Relaxed structures from a DFT study of Y on Ga's site at the antiphase boundary on (110) in GaP (F-43m); after sliding sideways from the ideal structure

They can include metastable forms, forms that only their symmetry keeps from distorting, and reference structures, such as a clean host or a free molecule. Many lattices were held, and may come from another functional. Learned potentials proposed many of the starting structures, and made any amorphous part.

A periodic cell with the fault and a point defect at one site (107 Ga, 108 P and 1 Y atoms), relaxed in r2SCAN:
216
Lattice="0 10.9329 0 -11.5961 0 0 0 0 34.8195" pbc="T T T"
P -3.863 4.31 0.94
P -7.565 4.464 0.936
P -0.155 4.456 0.936
P -11.595 9.781 0.941
P -7.732 9.782 0.941
P -3.865 9.79 0.94
Y -9.655 2.855 0.998
Ga -5.772 2.952 0.958
Ga -1.954 2.951 0.958
Ga -9.663 8.412 0.957
Ga -5.794 8.418 0.957
Ga -1.936 8.418 0.957
Ga -7.695 0.144 2.927
Ga -0.038 0.143 2.927
Ga -3.866 0.215 2.873
P -5.805 1.577 2.91
P -1.927 1.577 2.911
Ga -7.697 5.731 2.899
Ga -3.866 5.675 2.869
Ga -0.033 5.728 2.897
P -9.664 7.055 2.913
P -5.769 7.08 2.931
P -1.961 7.078 2.93
P -9.664 1.392 3.205
P -7.73 4.326 4.797
P -3.866 4.317 4.794
P -0.003 4.326 4.797
P -7.701 9.736 4.843
P -0.031 9.736 4.843
P -3.866 9.807 4.814
Ga -9.665 2.968 4.945
Ga -5.8 2.959 4.851
Ga -1.932 2.959 4.852
Ga -9.664 8.417 4.863
Ga -5.764 8.413 4.891
Ga -1.967 8.412 4.89
Ga -7.731 0.092 6.823
Ga -3.867 0.1 6.823
Ga -0.003 0.092 6.823
P -9.665 1.515 6.83
P -5.801 1.511 6.777
P -1.932 1.511 6.777
Ga -7.73 5.547 6.819
Ga -3.867 5.527 6.825
Ga -0.003 5.547 6.819
P -9.665 6.962 6.779
P -5.788 6.952 6.793
P -1.946 6.952 6.793
P -9.665 2.589 8.749
P -5.804 2.588 8.706
P -1.929 2.588 8.706
Ga -11.594 4.006 8.671
Ga -7.734 4.006 8.671
Ga -3.866 3.993 8.668
P -9.665 8.056 8.699
P -5.797 8.056 8.705
P -1.937 8.056 8.705
Ga -7.732 9.474 8.663
Ga -3.867 9.477 8.661
Ga -0.001 9.474 8.663
Ga -9.664 1.132 10.645
Ga -5.802 1.134 10.619
Ga -1.932 1.133 10.62
Ga -9.665 6.607 10.619
Ga -5.798 6.607 10.622
Ga -1.937 6.607 10.622
P -3.867 5.245 10.67
P -7.731 5.251 10.675
P -0.003 5.251 10.675
P -7.732 10.707 10.677
P -3.867 10.712 10.672
P -0.001 10.707 10.677
P -5.8 2.523 12.549
P -1.933 2.523 12.549
P -9.665 2.525 12.565
Ga -7.731 3.889 12.592
Ga -3.867 3.888 12.589
Ga -0.002 3.889 12.592
P -9.664 7.989 12.553
P -5.797 7.989 12.555
P -1.935 7.989 12.555
Ga -7.731 9.351 12.595
Ga -3.866 9.355 12.592
Ga -0.002 9.351 12.595
Ga -9.664 1.156 14.5
Ga -5.799 1.156 14.492
Ga -1.932 1.156 14.492
P -7.73 5.258 14.511
P -3.866 5.256 14.509
P -0.001 5.258 14.511
Ga -9.664 6.621 14.493
Ga -5.797 6.621 14.495
Ga -1.934 6.621 14.494
P -7.731 10.725 14.511
P -3.866 10.726 14.509
P 0 10.725 14.511
P -9.663 2.525 16.434
P -5.798 2.523 16.43
P -1.932 2.523 16.43
Ga -7.73 3.89 16.431
Ga -3.865 3.888 16.43
Ga 0 3.89 16.431
P -9.663 7.99 16.43
P -5.797 7.99 16.431
P -1.933 7.99 16.431
Ga -7.73 9.355 16.431
Ga -3.865 9.357 16.43
Ga 0 9.356 16.431
Ga -9.662 1.156 18.368
Ga -5.797 1.156 18.368
Ga -1.931 1.156 18.368
P -7.729 5.26 18.35
P -3.864 5.258 18.35
P 0.001 5.26 18.35
Ga -9.662 6.623 18.368
Ga -5.796 6.623 18.368
Ga -1.932 6.623 18.368
P -11.595 10.725 18.351
P -7.729 10.725 18.351
P -3.864 10.726 18.351
P -9.662 2.525 20.305
P -5.796 2.524 20.308
P -1.931 2.524 20.309
Ga -11.595 3.889 20.268
Ga -7.729 3.889 20.268
Ga -3.864 3.888 20.269
P -9.662 7.991 20.309
P -5.795 7.991 20.309
P -1.932 7.991 20.309
Ga -11.595 9.355 20.269
Ga -7.728 9.355 20.269
Ga -3.863 9.356 20.269
Ga -9.661 1.138 22.233
Ga -5.796 1.139 22.241
Ga -1.93 1.139 22.241
P -11.594 5.248 22.186
P -7.728 5.248 22.186
P -3.863 5.246 22.187
Ga -9.661 6.605 22.24
Ga -5.794 6.605 22.24
Ga -1.931 6.605 22.24
P -11.594 10.714 22.186
P -7.728 10.714 22.186
P -3.863 10.715 22.187
P -9.662 2.593 24.141
P -5.797 2.591 24.156
P -1.93 2.591 24.156
Ga -11.594 4.009 24.194
Ga -7.729 4.009 24.194
Ga -3.864 4.007 24.196
P -9.661 8.058 24.155
P -5.795 8.058 24.153
P -1.932 8.058 24.153
Ga -11.595 9.473 24.193
Ga -7.728 9.473 24.193
Ga -3.864 9.476 24.195
Ga -7.729 0.085 26.035
Ga -3.864 0.087 26.038
Ga 0.001 0.085 26.035
Ga -7.728 5.557 26.036
Ga -3.864 5.553 26.038
Ga 0.001 5.557 26.036
P -9.662 1.503 26.058
P -5.798 1.502 26.078
P -1.93 1.502 26.078
P -9.662 6.972 26.078
P -5.795 6.972 26.076
P -1.933 6.972 26.076
Ga -9.662 2.961 27.956
Ga -5.802 2.957 27.991
Ga -1.927 2.957 27.991
P -11.594 4.319 28.043
P -7.73 4.319 28.043
P -3.864 4.305 28.042
Ga -9.662 8.424 27.996
Ga -5.793 8.423 27.991
Ga -1.935 8.424 27.991
P -7.727 9.781 28.046
P -0.001 9.781 28.046
P -3.864 9.788 28.051
P -9.662 1.573 29.87
P -5.801 1.584 29.932
P -1.927 1.584 29.932
P -9.662 7.036 29.928
P -5.786 7.028 29.916
P -1.943 7.027 29.916
Ga -7.727 0.21 29.963
Ga -3.864 0.227 29.964
Ga -0.001 0.21 29.963
Ga -7.727 5.673 29.967
Ga -3.865 5.654 29.963
Ga -0.002 5.673 29.967
Ga -9.663 2.943 31.795
Ga -5.766 8.407 31.844
Ga -1.963 8.405 31.844
Ga -5.799 2.945 31.883
Ga -1.93 2.944 31.883
P -7.73 4.314 31.895
P -3.865 4.308 31.902
P 0.001 4.314 31.895
Ga -9.663 8.406 31.87
P -7.705 9.737 31.86
P -0.024 9.737 31.86
P -3.864 9.802 31.883
P -9.665 1.429 33.589
Ga -7.703 0.155 33.779
Ga -3.865 0.218 33.827
Ga -0.03 0.154 33.779
P -5.805 1.579 33.828
P -1.926 1.578 33.829
Ga -7.698 5.731 33.792
Ga -3.864 5.678 33.828
Ga -0.03 5.729 33.794
P -9.663 7.057 33.823
P -5.77 7.083 33.804
P -1.958 7.082 33.805

A periodic cell with the fault and a point defect at one site (107 Ga, 108 P and 1 Y atoms), relaxed in r2SCAN:
216
Lattice="0 10.9329 0 -11.5961 0 0 0 0 34.8195" pbc="T T T"
P -11.595 4.307 0.933
P -7.729 4.308 0.937
P -3.864 4.308 0.937
P -11.595 9.775 0.937
P -7.729 9.774 0.936
P -3.865 9.774 0.937
Ga -9.662 2.944 0.953
Ga -5.797 2.945 0.954
Ga -1.932 2.944 0.953
Ga -9.662 8.411 0.954
Ga -5.797 8.409 0.954
Ga -1.932 8.411 0.954
Ga -11.594 5.678 2.848
Ga -11.594 0.212 2.855
Ga -7.728 0.212 2.854
Ga -3.865 0.212 2.854
P -9.661 1.576 2.894
P -5.796 1.578 2.895
P -1.931 1.576 2.894
Ga -7.729 5.677 2.856
Ga -3.863 5.677 2.856
P -9.661 7.042 2.894
P -5.796 7.041 2.895
P -1.931 7.043 2.894
Ga -9.661 2.96 4.826
Ga -5.796 2.961 4.828
Ga -1.931 2.96 4.827
P -11.594 4.317 4.761
P -7.729 4.319 4.776
P -3.863 4.319 4.776
Ga -9.661 8.429 4.825
Ga -5.796 8.426 4.827
Ga -1.931 8.429 4.825
P -11.594 9.785 4.773
P -7.727 9.785 4.771
P -3.865 9.785 4.771
P -9.66 1.502 6.739
P -5.796 1.509 6.742
P -1.932 1.503 6.74
P -9.662 6.979 6.74
P -5.796 6.974 6.742
P -1.93 6.979 6.74
Ga -11.594 0.088 6.783
Ga -7.726 0.089 6.78
Ga -3.866 0.089 6.781
Ga -11.594 5.561 6.761
Ga -7.731 5.561 6.783
Ga -3.861 5.561 6.783
Ga -11.594 4.007 8.586
Ga -7.735 4.013 8.623
Ga -3.857 4.013 8.623
Ga -11.594 9.479 8.63
Ga -7.725 9.478 8.624
Ga -3.867 9.478 8.624
P -9.663 2.592 8.659
P -5.796 2.607 8.659
P -1.929 2.592 8.66
P -9.66 8.062 8.666
P -5.796 8.055 8.669
P -1.932 8.062 8.666
Ga -9.66 1.146 10.583
Ga -1.933 1.146 10.583
Ga -5.797 1.164 10.576
P -11.595 5.244 10.584
P -7.734 5.237 10.64
P -3.859 5.237 10.64
Ga -9.66 6.605 10.578
Ga -5.797 6.586 10.575
Ga -1.933 6.604 10.578
P -11.594 10.722 10.637
P -7.718 10.731 10.625
P -3.875 10.732 10.625
P -9.662 2.518 12.528
P -5.797 2.526 12.53
P -1.932 2.518 12.528
Ga -11.595 3.895 12.497
P -9.638 8.028 12.486
P -5.796 7.959 12.507
P -1.956 8.028 12.486
Ga -7.695 9.357 12.527
Ga -3.898 9.357 12.527
Ga -7.732 3.889 12.57
Ga -3.862 3.889 12.57
Ga -11.595 9.36 12.555
P 0.001 5.424 14.272
Ga -9.624 1.095 14.442
Ga -1.97 1.096 14.443
Ga -9.629 6.686 14.43
Ga -1.965 6.686 14.43
Ga -5.797 1.157 14.475
P -7.737 5.258 14.494
P -3.857 5.258 14.494
Ga -5.797 6.615 14.475
P -7.698 10.68 14.468
P -3.896 10.681 14.468
P 0.001 10.712 14.488
P -9.473 2.35 16.425
P -2.119 2.352 16.425
P -5.797 2.522 16.425
Y -11.593 3.91 16.425
Ga -7.702 3.884 16.425
Ga -3.892 3.885 16.425
P -9.66 7.991 16.425
P -5.797 7.974 16.425
P -1.935 7.991 16.426
Ga -7.724 9.351 16.426
Ga -3.871 9.351 16.425
Ga 0 9.356 16.425
Ga -9.625 1.096 18.409
Ga -1.97 1.097 18.409
Ga -5.798 1.158 18.376
P -7.738 5.258 18.356
P -3.858 5.258 18.356
Ga -5.798 6.615 18.376
Ga -9.63 6.686 18.421
Ga -1.966 6.686 18.422
P -7.698 10.681 18.383
P -3.896 10.682 18.383
P 0 10.712 18.361
P 0 5.423 18.579
P -9.663 2.519 20.323
P -5.797 2.527 20.321
P -1.932 2.519 20.323
Ga -7.732 3.89 20.281
Ga -3.863 3.89 20.281
P -5.797 7.959 20.343
Ga -7.696 9.357 20.323
Ga -3.899 9.358 20.323
Ga 0 9.361 20.295
Ga 0.001 3.896 20.355
P -9.639 8.029 20.365
P -1.957 8.029 20.365
P -7.735 5.238 22.211
P -3.861 5.239 22.211
P -7.719 10.732 22.226
P -3.876 10.732 22.226
P 0.001 10.723 22.213
Ga -9.661 1.146 22.268
Ga -1.934 1.146 22.268
Ga -5.798 1.165 22.275
P 0 5.246 22.268
Ga -9.661 6.606 22.274
Ga -5.798 6.587 22.276
Ga -1.934 6.606 22.274
P -9.665 2.593 24.191
P -5.798 2.608 24.191
P -1.931 2.593 24.191
Ga -7.737 4.014 24.227
Ga -3.859 4.014 24.227
P -9.662 8.063 24.186
P -5.798 8.056 24.182
P -1.934 8.063 24.186
Ga -7.727 9.479 24.227
Ga -3.869 9.479 24.227
Ga 0 9.48 24.221
Ga 0 4.008 24.264
Ga -7.729 0.09 26.07
Ga -3.867 0.09 26.07
Ga 0 0.089 26.068
P -9.663 1.504 26.111
P -5.798 1.51 26.108
P -1.934 1.504 26.111
Ga -7.733 5.561 26.067
Ga -3.863 5.561 26.067
Ga 0 5.562 26.09
P -9.663 6.979 26.111
P -5.798 6.974 26.108
P -1.932 6.979 26.111
Ga -9.663 2.96 28.024
Ga -5.798 2.962 28.023
Ga -1.933 2.96 28.025
Ga -9.663 8.43 28.026
Ga -5.798 8.427 28.024
Ga -1.933 8.43 28.026
P -7.731 4.32 28.075
P -3.865 4.32 28.075
P 0 4.318 28.09
P -7.729 9.786 28.08
P -3.867 9.786 28.08
P 0 9.786 28.078
Ga -7.729 0.212 29.998
Ga -3.866 0.212 29.998
Ga 0 0.213 29.996
P -9.663 1.576 29.957
P -5.798 1.578 29.956
P -1.933 1.576 29.957
Ga -7.731 5.678 29.995
Ga -3.865 5.677 29.995
Ga 0 5.679 30.003
P -9.663 7.043 29.957
P -5.798 7.042 29.956
P -1.933 7.043 29.957
Ga -9.662 2.944 31.898
Ga -5.797 2.945 31.897
Ga -1.932 2.944 31.898
P -7.73 4.309 31.914
P -3.865 4.309 31.914
P 0.001 4.308 31.918
Ga -9.662 8.411 31.897
Ga -5.797 8.41 31.897
Ga -1.932 8.411 31.897
P -7.729 9.775 31.915
P -3.865 9.775 31.915
P 0.001 9.775 31.914
Ga -11.595 0.211 33.836
Ga -7.729 0.21 33.836
Ga -3.865 0.21 33.836
P -9.662 1.576 33.835
P -5.797 1.577 33.835
P -1.932 1.576 33.835
Ga -11.595 5.678 33.835
Ga -7.73 5.677 33.835
Ga -3.864 5.677 33.835
P -9.662 7.044 33.835
P -5.797 7.043 33.835
P -1.931 7.044 33.835
